Relaxed point defects in Dy2O3 (Ia-3)

Each is one defect in a periodic cell, named by the atoms that it adds and removes. Nearby atoms may have rearranged, and its site needn't be the most stable one. Unless it was free, the lattice is the bulk crystal's, which may come from another functional.

W in place of one Dy atom (Dy31O48W, charge +1, atomic moments summing to 1.9 μB), loosely relaxed in r2SCAN:
80
Lattice="0 0 -10.5978 0 10.5978 0 10.5978 0 0" pbc="T T T"
Dy 7.95 2.282 -10.587
Dy 2.645 2.989 -10.561
O 9.24 9.307 -9.717
O 3.82 1.375 -9.561
O 6.808 3.923 -9.555
O 1.496 6.698 -9.559
O 9.677 1.4 -9.32
O 1.038 3.825 -9.223
O 6.35 6.812 -9.239
O 4.214 9.105 -9.23
O 1.301 9.673 -9.233
O 6.704 1.038 -9.105
O 3.922 4.249 -9.103
O 9.231 6.399 -9.107
Dy 5.311 2.652 -8.29
Dy 0.025 7.962 -8.321
Dy 2.98 0.027 -7.959
Dy 7.61 5.315 -7.95
Dy 8.336 10.581 -7.978
Dy 2.309 5.31 -7.941
Dy 0.03 2.64 -7.618
Dy 5.288 7.951 -7.611
O 1.375 1.038 -6.777
O 9.235 4.246 -6.815
O 3.921 6.352 -6.789
O 6.685 9.561 -6.819
O 4.245 1.492 -6.68
O 6.349 3.81 -6.68
O 1.043 6.812 -6.68
O 9.559 9.103 -6.71
O 9.102 1.366 -6.399
O 1.493 3.92 -6.35
O 6.788 6.677 -6.351
O 3.787 9.235 -6.352
Dy 5.297 -0.001 -5.301
Dy 10.596 0 -5.301
Dy 2.652 2.306 -5.288
Dy 7.948 2.985 -5.316
Dy 5.297 5.298 -5.302
Dy 10.596 5.299 -5.302
Dy 2.648 7.611 -5.285
Dy 7.944 8.291 -5.316
O 6.808 1.361 -4.252
O 3.807 3.92 -4.251
O 9.102 6.677 -4.252
O 1.492 9.231 -4.206
O 1.037 1.495 -3.892
O 9.553 3.785 -3.922
O 4.247 6.787 -3.923
O 6.351 9.105 -3.922
O 3.91 1.036 -3.783
O 6.674 4.246 -3.814
O 1.36 6.35 -3.788
O 9.22 9.558 -3.824
Dy 5.308 2.646 -2.993
Dy 10.567 7.957 -2.984
Dy 2.985 5.283 -2.652
Dy 8.286 5.287 -2.661
Dy 2.259 0.014 -2.626
Dy 7.615 10.572 -2.644
Dy 10.568 2.635 -2.282
Dy 5.284 7.945 -2.312
O 1.365 4.197 -1.496
O 6.674 6.349 -1.5
O 3.891 9.56 -1.497
O 9.294 0.925 -1.37
O 6.381 1.492 -1.373
O 4.245 3.784 -1.364
O 9.556 6.774 -1.38
O 0.919 9.197 -1.283
O 9.099 3.899 -1.043
O 3.787 6.674 -1.047
O 6.776 9.221 -1.043
O 1.356 1.29 -0.884
W -0.001 0 -0.003
Dy 5.298 -0.001 -0.003
Dy -0.001 5.299 -0.004
Dy 5.298 5.298 -0.003
Dy 7.95 7.609 -0.039
Dy 2.644 8.314 -0.017

W in place of one Dy atom (Dy31O48W, charge -1, atomic moments summing to 1.8 μB), relaxed in r2SCAN:
80
Lattice="0 0 -10.5978 0 10.5978 0 10.5978 0 0" pbc="T T T"
Dy 7.931 2.314 -10.594
Dy 10.581 5.307 -10.592
Dy 7.968 7.622 -10.587
Dy 5.255 0.018 -10.517
O 3.986 1.565 -9.806
O 6.793 3.951 -9.568
O 1.487 6.686 -9.563
O 9.135 9.238 -9.552
O 9.556 1.505 -9.238
O 1.031 3.81 -9.237
O 6.325 6.849 -9.228
O 1.386 9.67 -9.193
O 6.697 1.037 -9.077
O 3.913 4.31 -9.113
O 9.231 6.355 -9.097
O 4.037 9.135 -9.051
Dy 5.251 2.623 -8.311
Dy 0.08 8 -8.231
Dy 2.284 5.288 -7.961
Dy 7.611 5.306 -7.952
Dy 8.308 10.59 -7.947
Dy 0.027 2.624 -7.623
Dy 5.293 7.964 -7.589
W 2.565 10.037 -7.644
O 1.504 0.926 -6.879
O 9.242 4.213 -6.835
O 3.901 6.362 -6.805
O 6.683 9.556 -6.8
O 6.378 3.848 -6.69
O 0.959 6.658 -6.682
O 9.494 9.062 -6.666
O 4.4 1.662 -6.537
O 9.176 1.345 -6.352
O 1.499 3.856 -6.356
O 6.776 6.68 -6.346
O 3.872 9.284 -6.288
Dy 2.553 7.648 -5.404
Dy 5.346 0.075 -5.33
Dy 2.718 2.303 -5.304
Dy 7.945 2.976 -5.333
Dy 10.589 5.247 -5.294
Dy 5.28 5.304 -5.316
Dy 7.933 8.28 -5.286
Dy 0.082 10.481 -5.346
O 9.093 6.642 -4.256
O 6.834 1.387 -4.235
O 3.794 3.934 -4.25
O 1.515 9.196 -4.162
O 1.061 1.463 -3.973
O 4.248 6.824 -3.953
O 9.517 3.773 -3.938
O 6.354 9.126 -3.923
O 3.953 1.041 -3.768
O 6.662 4.255 -3.819
O 1.358 6.343 -3.85
O 9.246 9.529 -3.808
Dy 5.31 2.657 -2.97
Dy 10.596 7.929 -2.983
Dy 2.993 5.342 -2.681
Dy 8.273 5.289 -2.652
Dy 2.326 0.006 -2.635
Dy 7.609 10.59 -2.64
Dy 0.004 2.649 -2.344
Dy 5.297 7.969 -2.32
O 9.22 1.064 -1.511
O 1.351 4.289 -1.545
O 6.671 6.356 -1.502
O 6.348 1.477 -1.361
O 4.264 3.871 -1.408
O 9.542 6.788 -1.374
O 1.027 9.099 -1.359
O 3.931 9.547 -1.448
O 1.479 1.4 -1.082
O 9.099 3.921 -1.055
O 3.802 6.7 -1.05
O 6.803 9.223 -1.036
Dy 10.579 0.035 -0.045
Dy 2.664 3.021 -0.035
Dy 5.293 5.318 -0.002
Dy 2.639 8.298 -0.008

W in place of one Dy atom (Dy31O48W, charge -3), loosely relaxed in r2SCAN:
80
Lattice="0 0 -10.5978 0 10.5978 0 10.5978 0 0" pbc="T T T"
Dy 5.261 5.292 -10.588
Dy 7.937 7.641 -10.566
Dy 5.319 10.532 -10.56
Dy 0.136 0.175 -10.477
Dy 2.496 2.87 -10.416
O 3.888 1.301 -9.603
O 6.76 3.929 -9.566
O 1.492 6.735 -9.557
O 9.153 9.267 -9.534
O 4.45 8.866 -9.413
O 9.405 1.588 -9.267
O 0.905 3.982 -9.219
O 6.388 6.751 -9.213
O 6.661 1.045 -9.106
O 3.896 4.278 -9.107
O 9.234 6.404 -9.077
O 1.507 9.578 -9.073
W 2.382 0.614 -8.347
Dy 5.243 2.624 -8.308
Dy 0.022 7.988 -8.289
Dy 8.3 0.034 -7.966
Dy 7.607 5.287 -7.954
Dy 2.263 5.286 -7.944
Dy 0.227 2.456 -7.761
Dy 5.248 7.972 -7.598
O 4.166 1.507 -6.751
O 3.904 6.284 -6.792
O 6.693 9.565 -6.835
O 6.324 3.769 -6.685
O 9.173 4.327 -6.745
O 1.029 6.802 -6.671
O 9.549 9.094 -6.661
O 1.497 0.826 -6.561
O 9.142 1.357 -6.362
O 1.48 3.939 -6.305
O 6.781 6.663 -6.334
O 3.985 9.031 -6.108
Dy 5.24 0.008 -5.402
Dy 2.64 2.299 -5.326
Dy 7.987 2.99 -5.345
Dy 5.287 5.278 -5.31
Dy 10.569 5.287 -5.328
Dy 2.656 7.578 -5.274
Dy 7.927 8.296 -5.309
Dy 10.582 10.584 -5.256
O 6.809 1.377 -4.279
O 3.81 3.91 -4.249
O 9.089 6.694 -4.244
O 1.474 9.188 -4.221
O 1.005 1.514 -3.941
O 9.531 3.825 -3.929
O 4.262 6.733 -3.9
O 6.351 9.111 -3.938
O 3.928 1.049 -3.839
O 6.675 4.253 -3.815
O 1.353 6.32 -3.753
O 9.214 9.533 -3.782
Dy 5.292 2.633 -2.996
Dy 0.006 7.963 -2.954
Dy 2.308 0.005 -2.677
Dy 7.608 0.017 -2.661
Dy 8.264 5.327 -2.661
Dy 2.987 5.241 -2.611
Dy 10.586 2.677 -2.325
Dy 5.301 7.951 -2.334
O 9.218 1.111 -1.523
O 1.338 4.273 -1.463
O 6.656 6.357 -1.493
O 3.942 9.561 -1.546
O 6.326 1.46 -1.396
O 4.289 3.79 -1.374
O 9.502 6.846 -1.369
O 1.067 9.139 -1.347
O 1.501 1.424 -1.213
O 9.066 3.986 -1.054
O 3.783 6.662 -1.069
O 6.83 9.218 -1.077
Dy 7.904 2.337 -0.036
Dy 10.584 5.36 -0.02
Dy 2.704 8.297 -0.004

W in place of one Dy atom (Dy31O48W, charge -2, atomic moments summing to 1 μB), loosely relaxed in r2SCAN:
80
Lattice="0 0 -10.5978 0 10.5978 0 10.5978 0 0" pbc="T T T"
Dy 5.27 5.297 -10.596
Dy 7.94 7.639 -10.566
Dy 2.706 8.307 -10.591
Dy 5.34 10.524 -10.569
Dy 0.134 0.156 -10.499
Dy 2.51 2.923 -10.444
O 3.868 1.303 -9.631
O 6.762 3.923 -9.563
O 1.496 6.742 -9.552
O 9.159 9.269 -9.537
O 4.431 8.903 -9.387
O 9.448 1.555 -9.238
O 0.911 3.972 -9.219
O 6.382 6.75 -9.216
O 6.662 1.05 -9.099
O 3.898 4.28 -9.115
O 9.238 6.405 -9.072
O 1.5 9.641 -9.046
W 2.484 0.656 -8.305
Dy 5.25 2.638 -8.312
Dy 0.031 7.999 -8.287
Dy 8.296 0.022 -7.956
Dy 7.611 5.288 -7.959
Dy 2.27 5.299 -7.939
Dy 0.16 2.544 -7.711
Dy 5.247 7.969 -7.594
O 4.101 1.449 -6.817
O 9.215 4.265 -6.797
O 3.904 6.282 -6.789
O 6.691 9.556 -6.831
O 1.411 0.845 -6.661
O 6.319 3.757 -6.685
O 1.027 6.799 -6.67
O 9.547 9.099 -6.661
O 9.14 1.363 -6.352
O 1.47 3.932 -6.307
O 6.789 6.648 -6.337
O 3.984 9.026 -6.099
Dy 5.246 10.589 -5.398
Dy 2.643 2.295 -5.337
Dy 7.974 2.983 -5.333
Dy 5.288 5.279 -5.305
Dy 10.565 5.295 -5.323
Dy 2.656 7.576 -5.271
Dy 7.925 8.288 -5.307
Dy 10.567 10.571 -5.249
O 6.804 1.376 -4.276
O 3.798 3.897 -4.262
O 9.088 6.687 -4.245
O 1.474 9.197 -4.223
O 1.021 1.511 -3.954
O 3.926 1.05 -3.86
O 9.531 3.82 -3.933
O 4.259 6.727 -3.899
O 6.349 9.117 -3.941
O 6.666 4.246 -3.808
O 1.347 6.314 -3.757
O 9.213 9.531 -3.784
Dy 5.287 2.629 -2.992
Dy 0.005 7.959 -2.954
Dy 2.317 0.003 -2.675
Dy 7.61 0.018 -2.66
Dy 8.263 5.318 -2.657
Dy 2.986 5.247 -2.618
Dy 10.589 2.675 -2.326
Dy 5.3 7.948 -2.337
O 9.235 1.096 -1.506
O 6.657 6.356 -1.494
O 3.949 9.566 -1.54
O 6.341 1.472 -1.388
O 4.253 3.778 -1.362
O 1.346 4.266 -1.45
O 9.503 6.841 -1.37
O 1.066 9.144 -1.341
O 1.511 1.421 -1.183
O 9.078 3.973 -1.051
O 3.783 6.669 -1.064
O 6.829 9.219 -1.075
Dy 7.921 2.326 -0.024
Dy 10.58 5.37 -0.019

W in place of one Dy atom (Dy31O48W, atomic moments summing to 0.9 μB), loosely relaxed in r2SCAN:
80
Lattice="0 0 -10.5978 0 10.5978 0 10.5978 0 0" pbc="T T T"
Dy 0.06 0.098 -10.571
Dy 5.267 5.304 -10.594
Dy 7.938 7.625 -10.586
Dy 2.675 8.332 -10.58
Dy 5.362 10.565 -10.591
Dy 2.558 2.949 -10.52
O 3.86 1.324 -9.625
O 6.777 3.948 -9.556
O 1.487 6.738 -9.553
O 9.149 9.254 -9.56
O 9.521 1.534 -9.24
O 0.967 3.909 -9.228
O 6.285 6.848 -9.232
O 6.69 1.06 -9.111
O 3.893 4.222 -9.097
O 9.206 6.383 -9.083
O 4.094 9.36 -9.1
O 1.43 9.668 -9.018
W 2.716 0.403 -8.258
Dy 5.311 2.656 -8.317
Dy 0.005 7.965 -8.284
Dy 8.309 0.011 -7.959
Dy 2.281 5.315 -7.95
Dy 7.585 5.326 -7.951
Dy 0.046 2.629 -7.661
Dy 5.21 8.026 -7.567
O 1.456 0.851 -6.876
O 4.059 1.385 -6.892
O 9.214 4.249 -6.83
O 3.901 6.311 -6.801
O 6.692 9.571 -6.828
O 6.31 3.757 -6.677
O 1.018 6.777 -6.671
O 9.548 9.094 -6.674
O 9.171 1.364 -6.353
O 1.487 3.879 -6.361
O 6.756 6.68 -6.35
O 3.99 9.035 -6.026
Dy 5.29 10.573 -5.351
Dy 2.668 2.288 -5.323
Dy 7.963 2.977 -5.32
Dy 5.282 5.292 -5.305
Dy 10.581 5.287 -5.311
Dy 2.65 7.563 -5.262
Dy 7.932 8.283 -5.311
Dy 10.594 10.536 -5.281
O 6.817 1.379 -4.256
O 3.787 3.89 -4.27
O 9.099 6.674 -4.263
O 1.48 9.194 -4.219
O 1.054 1.491 -3.999
O 3.939 1.054 -3.858
O 9.537 3.803 -3.945
O 4.252 6.719 -3.885
O 6.365 9.118 -3.931
O 6.664 4.248 -3.818
O 1.343 6.301 -3.761
O 9.236 9.55 -3.812
Dy 5.299 2.642 -2.989
Dy 10.596 7.942 -2.966
Dy 7.62 0.007 -2.663
Dy 8.268 5.309 -2.662
Dy 2.338 10.588 -2.677
Dy 2.987 5.262 -2.619
Dy 0.003 2.663 -2.345
Dy 5.302 7.939 -2.336
O 9.244 1.073 -1.5
O 1.355 4.245 -1.462
O 6.653 6.34 -1.492
O 3.954 9.552 -1.489
O 6.347 1.484 -1.371
O 4.241 3.784 -1.356
O 9.514 6.82 -1.373
O 1.07 9.114 -1.323
O 1.512 1.386 -1.146
O 9.1 3.95 -1.067
O 6.812 9.218 -1.057
O 3.787 6.694 -1.021
Dy 7.95 2.335 -0.02
Dy 10.581 5.342 -0.019

W in place of one Dy atom (Dy63O96W, charge +2, atomic moments summing to 1 μB), relaxed in r2SCAN:
160
Lattice="-10.5978 -10.5978 0 -10.5978 0 -10.5978 0 -10.5978 -10.5978" pbc="T T T"
O -11.927 -11.852 -20.343
O -14.841 -14.385 -19.835
O -17.285 -16.951 -19.707
Dy -13.587 -15.886 -18.546
Dy -12.89 -10.62 -18.539
Dy -15.905 -13.25 -18.207
Dy -10.556 -7.945 -18.202
O -17.277 -14.849 -17.39
O -14.511 -11.637 -17.412
O -9.227 -9.566 -17.389
O -16.951 -19.707 -17.285
O -14.85 -17.391 -17.277
O -11.648 -12.095 -17.321
O -19.707 -17.285 -16.95
O -12.103 -9.229 -17.02
O -14.409 -14.523 -16.948
Dy -13.25 -18.207 -15.905
Dy -15.899 -15.899 -15.899
Dy -18.546 -13.587 -15.886
Dy -13.252 -12.915 -15.901
Dy -10.598 -10.602 -15.889
Dy -7.942 -8.294 -15.883
O -12.102 -14.534 -14.854
O -9.113 -11.969 -14.858
O -14.396 -9.229 -14.857
O -14.385 -19.835 -14.841
O -17.391 -17.277 -14.849
O -11.637 -17.412 -14.512
O -16.948 -14.409 -14.523
O -14.855 -12.102 -14.534
O -9.562 -9.107 -14.531
O -11.642 -6.797 -14.53
O -14.523 -16.949 -14.409
O -9.229 -14.858 -14.395
O -19.835 -14.841 -14.385
O -11.975 -11.647 -14.42
O -6.665 -9.553 -14.399
Dy -15.886 -18.546 -13.587
Dy -10.602 -13.25 -13.59
Dy -12.915 -15.901 -13.252
Dy -13.59 -10.602 -13.25
Dy -2.993 -10.64 -13.251
Dy -12.902 -5.312 -13.253
Dy -18.207 -15.905 -13.249
Dy -8.294 -10.599 -13.245
Dy -10.62 -18.539 -12.891
Dy -15.901 -13.252 -12.914
Dy -5.312 -13.254 -12.902
Dy -10.597 -7.951 -12.902
O -9.229 -17.02 -12.103
O -14.534 -14.855 -12.102
O -17.321 -11.648 -12.095
O -6.665 -11.634 -12.089
O -11.972 -9.553 -12.096
O -9.227 -6.338 -12.082
O -11.647 -14.42 -11.975
O -9.553 -12.097 -11.972
O -14.858 -9.114 -11.968
O -4.176 -9.093 -11.967
O -6.338 -6.8 -11.966
O -11.629 -3.806 -11.968
O -11.851 -20.343 -11.927
O -20.344 -11.927 -11.851
O -12.095 -17.321 -11.648
O -17.412 -14.512 -11.637
O -6.797 -14.53 -11.642
O -14.42 -11.975 -11.647
O -3.806 -11.969 -11.629
O -9.099 -9.224 -11.642
O -12.089 -6.665 -11.634
Dy -7.945 -18.203 -10.556
Dy -10.602 -15.889 -10.598
Dy -13.25 -13.59 -10.601
Dy -18.54 -12.89 -10.62
Dy -7.951 -12.902 -10.596
Dy -15.889 -10.598 -10.602
Dy -10.598 -10.598 -10.598
Dy -5.307 -10.598 -10.594
Dy -13.245 -8.294 -10.599
Dy -2.656 -8.305 -10.576
Dy -7.945 -7.606 -10.594
Dy -10.594 -5.307 -10.597
Dy -5.299 -5.299 -10.598
Dy -13.251 -2.993 -10.639
O -9.107 -14.531 -9.561
O -12.097 -11.972 -9.553
O -17.389 -9.227 -9.566
O -14.398 -6.666 -9.553
O -3.784 -6.684 -9.559
O -6.775 -9.221 -9.549
O -9.101 -3.875 -9.548
O -0.852 -9.269 -9.344
O -9.344 -0.853 -9.269
O -9.566 -17.39 -9.227
O -14.858 -14.396 -9.229
O -17.02 -12.103 -9.229
O -6.337 -12.082 -9.227
O -11.642 -9.099 -9.224
O -9.549 -6.775 -9.221
O -11.969 -14.858 -9.113
O -9.224 -11.642 -9.099
O -14.531 -9.562 -9.107
O -3.875 -9.548 -9.1
O -6.661 -6.341 -9.094
O -11.967 -4.176 -9.093
Dy -10.599 -13.245 -8.293
Dy -15.884 -7.942 -8.294
Dy -5.295 -7.944 -8.281
Dy -10.576 -2.656 -8.305
Dy -12.902 -10.596 -7.951
Dy -8.294 -15.884 -7.942
Dy -18.203 -10.556 -7.945
Dy -7.606 -10.594 -7.945
Dy -8.281 -5.295 -7.944
Dy -2.989 -5.291 -7.946
Dy -10.594 -7.945 -7.606
Dy -5.31 -2.65 -7.608
O -14.53 -11.642 -6.797
O -9.221 -9.549 -6.775
O -1.361 -6.354 -6.811
O -11.966 -6.338 -6.8
O -6.672 -4.247 -6.786
O -9.553 -14.399 -6.665
O -11.634 -12.089 -6.665
O -6.341 -9.094 -6.661
O -4.247 -6.787 -6.672
O -9.558 -3.784 -6.684
O -6.811 -1.361 -6.355
O -6.8 -11.966 -6.338
O -12.082 -9.227 -6.337
O -9.094 -6.661 -6.341
O -3.805 -3.919 -6.346
Dy -13.254 -12.902 -5.312
Dy -10.598 -10.594 -5.307
Dy -5.299 -10.598 -5.299
Dy -7.944 -8.281 -5.294
Dy -2.65 -7.608 -5.31
Dy -10.598 -5.299 -5.299
Dy -5.296 -5.296 -5.296
Dy 0 -5.299 -5.299
Dy -7.946 -2.989 -5.29
Dy -5.299 0 -5.299
O -9.093 -11.967 -4.176
O -6.787 -6.672 -4.247
O -1.488 -3.91 -4.245
O -9.548 -9.101 -3.875
O -6.346 -3.805 -3.919
O -4.245 -1.488 -3.91
O -11.968 -11.629 -3.806
O -6.684 -9.558 -3.784
O -3.919 -6.346 -3.805
Dy -10.64 -13.251 -2.993
Dy -5.29 -7.946 -2.989
Dy -8.305 -10.576 -2.656
Dy -7.608 -5.31 -2.65
O -3.91 -4.245 -1.488
O -6.354 -6.811 -1.361
O -9.268 -9.344 -0.853
Dy -5.299 -5.299 0
W 0 0 0

W in place of one Dy atom (Dy31O48W, charge +3), loosely relaxed in HSE06:
80
Lattice="0 0 -10.5978 0 10.5978 0 10.5978 0 0" pbc="T T T"
Dy 7.92 2.293 -10.585
Dy 2.675 3.018 -10.527
O 9.297 9.365 -9.848
O 3.846 1.389 -9.562
O 6.814 3.906 -9.569
O 1.484 6.743 -9.554
O 9.844 1.296 -9.368
O 1.232 9.844 -9.299
O 1.038 3.845 -9.213
O 6.351 6.804 -9.243
O 4.163 9.11 -9.228
O 6.744 1.046 -9.117
O 3.92 4.252 -9.104
O 9.224 6.433 -9.113
Dy 5.321 2.667 -8.285
Dy 0.012 7.921 -8.311
Dy 3.019 0.076 -7.926
Dy 2.314 5.322 -7.933
Dy 7.609 5.316 -7.945
Dy 8.306 10.584 -7.922
Dy 0.071 2.675 -7.583
Dy 5.281 7.943 -7.611
O 1.386 1.039 -6.753
O 9.241 4.245 -6.806
O 3.913 6.36 -6.781
O 6.691 9.566 -6.819
O 4.252 1.497 -6.678
O 6.36 3.82 -6.686
O 1.03 6.816 -6.696
O 9.55 9.113 -6.747
O 9.11 1.372 -6.435
O 6.777 6.683 -6.364
O 3.791 9.242 -6.356
O 1.494 3.92 -6.347
Dy 5.298 0 -5.302
Dy 2.667 2.315 -5.277
Dy 7.941 2.989 -5.319
Dy 5.298 5.299 -5.302
Dy 10.597 5.3 -5.301
Dy 2.654 7.607 -5.285
Dy 7.93 8.283 -5.326
Dy 10.596 10.596 -5.301
O 9.099 6.676 -4.255
O 6.804 1.357 -4.248
O 3.819 3.914 -4.24
O 1.488 9.225 -4.167
O 1.046 1.484 -3.857
O 9.566 3.78 -3.907
O 4.236 6.778 -3.917
O 6.343 9.1 -3.925
O 3.904 1.03 -3.784
O 6.682 4.236 -3.821
O 1.356 6.352 -3.795
O 9.208 9.558 -3.847
Dy 5.314 2.653 -2.991
Dy 10.524 7.921 -3.024
Dy 2.289 0.014 -2.677
Dy 2.989 5.28 -2.658
Dy 8.28 5.276 -2.67
Dy 7.575 10.523 -2.68
Dy 10.586 2.676 -2.292
Dy 5.275 7.93 -2.319
O 1.372 4.166 -1.489
O 6.675 6.345 -1.499
O 3.854 9.55 -1.488
O 6.434 1.488 -1.374
O 4.244 3.793 -1.359
O 9.557 6.752 -1.391
O 9.361 0.749 -1.299
O 0.75 9.298 -1.237
O 9.112 3.853 -1.051
O 3.78 6.693 -1.034
O 6.751 9.21 -1.042
O 1.296 1.233 -0.753
Dy 7.92 7.578 -0.075
W 0.001 -0.001 -0.003
Dy 5.296 0 -0.003
Dy 5.297 5.299 -0.003
Dy 10.596 5.298 -0.002
Dy 2.673 8.309 -0.017

W in place of one Dy atom (Dy31O48W, charge +2, atomic moments summing to 1 μB), loosely relaxed in HSE06:
80
Lattice="0 0 -10.5978 0 10.5978 0 10.5978 0 0" pbc="T T T"
Dy 7.94 2.28 -10.583
Dy 2.656 3.002 -10.551
O 9.272 9.346 -9.755
O 3.831 1.382 -9.561
O 6.811 3.911 -9.561
O 1.486 6.725 -9.558
O 9.752 1.324 -9.349
O 1.25 9.753 -9.277
O 1.038 3.832 -9.218
O 6.352 6.806 -9.24
O 4.179 9.11 -9.23
O 6.724 1.042 -9.113
O 3.915 4.245 -9.109
O 9.226 6.418 -9.112
Dy 5.317 2.66 -8.292
Dy 0.016 7.941 -8.32
Dy 3.001 0.049 -7.943
Dy 2.307 5.318 -7.94
Dy 7.606 5.315 -7.949
Dy 8.316 10.581 -7.944
Dy 0.048 2.657 -7.598
Dy 5.281 7.946 -7.609
O 1.381 1.039 -6.768
O 9.236 4.244 -6.809
O 3.914 6.355 -6.783
O 6.686 9.558 -6.815
O 4.244 1.491 -6.684
O 6.354 3.817 -6.685
O 1.038 6.812 -6.689
O 9.554 9.11 -6.727
O 9.109 1.37 -6.42
O 1.49 3.916 -6.355
O 6.78 6.682 -6.358
O 3.789 9.237 -6.356
Dy 5.297 0 -5.302
Dy 10.597 -0.001 -5.302
Dy 2.658 2.308 -5.282
Dy 7.945 2.991 -5.318
Dy 5.298 5.299 -5.301
Dy 10.596 5.298 -5.302
Dy 2.65 7.606 -5.285
Dy 7.937 8.29 -5.32
O 6.806 1.36 -4.247
O 3.816 3.915 -4.245
O 9.105 6.681 -4.248
O 1.487 9.227 -4.182
O 1.041 1.487 -3.875
O 9.557 3.785 -3.914
O 4.241 6.78 -3.918
O 6.351 9.106 -3.919
O 3.91 1.039 -3.788
O 6.681 4.241 -3.819
O 1.36 6.352 -3.793
O 9.214 9.558 -3.834
Dy 5.314 2.651 -2.994
Dy 10.547 7.94 -3.005
Dy 2.28 0.016 -2.659
Dy 2.99 5.281 -2.654
Dy 8.289 5.279 -2.662
Dy 7.594 10.548 -2.66
Dy 10.58 2.657 -2.283
Dy 5.279 7.938 -2.31
O 1.369 4.18 -1.49
O 6.68 6.352 -1.493
O 3.872 9.554 -1.49
O 6.417 1.488 -1.373
O 4.243 3.79 -1.363
O 9.557 6.766 -1.385
O 9.345 0.844 -1.327
O 0.844 9.273 -1.254
O 9.109 3.872 -1.045
O 3.784 6.687 -1.042
O 6.765 9.215 -1.042
O 1.323 1.252 -0.848
Dy 7.939 7.595 -0.052
Dy 5.298 0 -0.003
W 10.597 0 -0.003
Dy 5.297 5.298 -0.003
Dy 10.596 5.299 -0.003
Dy 2.655 8.317 -0.019

W in place of one Dy atom (Dy31O48W, charge +1, atomic moments summing to 2 μB), loosely relaxed in HSE06:
80
Lattice="0 0 -10.5978 0 10.5978 0 10.5978 0 0" pbc="T T T"
Dy 7.955 2.283 -10.587
Dy 2.643 2.988 -10.564
O 9.236 9.326 -9.716
O 3.827 1.381 -9.558
O 6.802 3.92 -9.556
O 1.492 6.7 -9.557
O 9.674 1.393 -9.319
O 1.045 3.829 -9.22
O 6.354 6.808 -9.238
O 4.206 9.114 -9.227
O 1.306 9.678 -9.235
O 6.708 1.044 -9.115
O 3.915 4.244 -9.108
O 9.225 6.406 -9.114
Dy 5.315 2.655 -8.293
Dy 0.025 7.961 -8.336
Dy 2.987 0.035 -7.956
Dy 8.326 0 -7.964
Dy 7.609 5.312 -7.955
Dy 2.303 5.313 -7.941
Dy 0.028 2.647 -7.619
Dy 5.286 7.953 -7.612
O 1.376 1.045 -6.771
O 9.232 4.247 -6.806
O 3.918 6.353 -6.786
O 6.684 9.559 -6.815
O 4.243 1.495 -6.68
O 6.352 3.817 -6.681
O 1.04 6.811 -6.687
O 9.558 9.114 -6.725
O 9.114 1.374 -6.398
O 1.491 3.914 -6.35
O 6.783 6.681 -6.357
O 3.791 9.234 -6.356
Dy 5.298 0 -5.302
Dy 2.651 2.298 -5.277
Dy 7.947 2.99 -5.315
Dy 0 5.298 -5.301
Dy 5.299 5.3 -5.3
Dy 2.647 7.607 -5.29
Dy 7.944 8.298 -5.323
Dy -0.001 10.596 -5.303
O 9.106 6.681 -4.254
O 6.804 1.364 -4.246
O 3.814 3.916 -4.248
O 1.483 9.223 -4.203
O 1.035 1.481 -3.878
O 9.554 3.786 -3.915
O 4.242 6.782 -3.921
O 6.351 9.103 -3.924
O 3.912 1.037 -3.789
O 6.677 4.243 -3.816
O 1.364 6.352 -3.795
O 9.219 9.554 -3.833
Dy 5.307 2.643 -2.99
Dy 10.564 7.951 -2.985
Dy 8.291 5.287 -2.663
Dy 2.27 0.002 -2.637
Dy 2.987 5.282 -2.65
Dy 7.607 10.56 -2.647
Dy 10.573 2.637 -2.266
Dy 5.283 7.941 -2.311
O 1.37 4.193 -1.487
O 6.679 6.352 -1.494
O 3.888 9.552 -1.488
O 9.289 0.92 -1.37
O 6.392 1.484 -1.376
O 4.242 3.791 -1.364
O 9.552 6.767 -1.383
O 0.923 9.203 -1.285
O 9.103 3.897 -1.048
O 3.792 6.677 -1.049
O 6.768 9.216 -1.044
O 1.357 1.27 -0.885
Dy 5.296 0.001 -0.004
W 10.596 0 -0.003
Dy 5.297 5.299 -0.002
Dy 10.595 5.298 -0.001
Dy 7.953 7.608 -0.041
Dy 2.641 8.315 -0.014
